Relaxed surfaces of PdMoIr (P2/m)

Miller indices refer to the conventional cell with roughly a = 4.8 Å, b = 2.8 Å, c = 20.0 Å, beta = 90.2°. A slab's termination, or an adsorbate's site, needn't be the most stable one. Unless it was free, the lattice is the bulk crystal's, which may come from another functional.

A (001) slab (6 Ir, 6 Mo and 6 Pd atoms), relaxed in r2SCAN with the first 10 atoms held:
18
Lattice="2.7639 0 0 0 4.8135 0 0 0 32.3059" pbc="T T F"
Mo 0 1.617 11.81
Ir 1.382 3.999 11.801
Ir 1.382 0.868 13.959
Mo 0 3.244 13.957
Mo 0 1.596 16.21
Ir 1.382 3.986 16.178
Ir 1.382 0.846 18.413
Mo 0 3.235 18.381
Mo 0 1.587 20.634
Ir 1.382 3.964 20.632
Pd 1.382 2.395 7.33
Pd 0 4.8 7.305
Pd 1.382 0.792 9.61
Pd 0 3.185 9.59
Ir 1.382 0.834 22.767
Mo 0 3.227 22.8
Pd 0 1.676 25.012
Pd 1.382 4.047 25.006
